Relaxed crystal structures

TlGdSe2 (R-3m), relaxed in r2SCAN:
{"group": "R-3m", "cell": {"a": 4.214, "c": 23.198}, "sites": [["Tl", "3a", 0, 0, 0], ["Gd", "3b", 0, 0, 0.5], ["Se", "6c", 0, 0, 0.2353]]}

LiCrS2 (R-3m), relaxed in r2SCAN:
{"group": "R-3m", "cell": {"a": 3.513, "c": 17.844}, "sites": [["Li", "3a", 0, 0, 0], ["Cr", "3b", 0, 0, 0.5], ["S", "6c", 0, 0, 0.241]]}

Pd2PtAg (R-3m), relaxed in r2SCAN:
{"group": "R-3m", "cell": {"a": 2.78, "c": 27.759}, "sites": [["Ag", "3a", 0, 0, 0], ["Pt", "3b", 0, 0, 0.5], ["Pd", "6c", 0, 0, 0.2491]]}

PdPtAu2 (R-3m), relaxed in r2SCAN:
{"group": "R-3m", "cell": {"a": 2.837, "c": 27.941}, "sites": [["Pd", "3a", 0, 0, 0], ["Pt", "3b", 0, 0, 0.5], ["Au", "6c", 0, 0, 0.251]]}

IrZn (R-3m), relaxed in r2SCAN:
{"group": "R-3m", "cell": {"a": 2.778, "c": 12.433}, "sites": [["Ir", "3a", 0, 0, 0], ["Zn", "3b", 0, 0, 0.5]]}

RhIrZn2 (R-3m), relaxed in r2SCAN:
{"group": "R-3m", "cell": {"a": 2.777, "c": 24.674}, "sites": [["Rh", "3a", 0, 0, 0], ["Ir", "3b", 0, 0, 0.5], ["Zn", "6c", 0, 0, 0.2509]]}

RuIrZn2 (R-3m), relaxed in r2SCAN:
{"group": "R-3m", "cell": {"a": 2.752, "c": 25.268}, "sites": [["Ru", "3a", 0, 0, 0], ["Ir", "3b", 0, 0, 0.5], ["Zn", "6c", 0, 0, 0.2499]]}
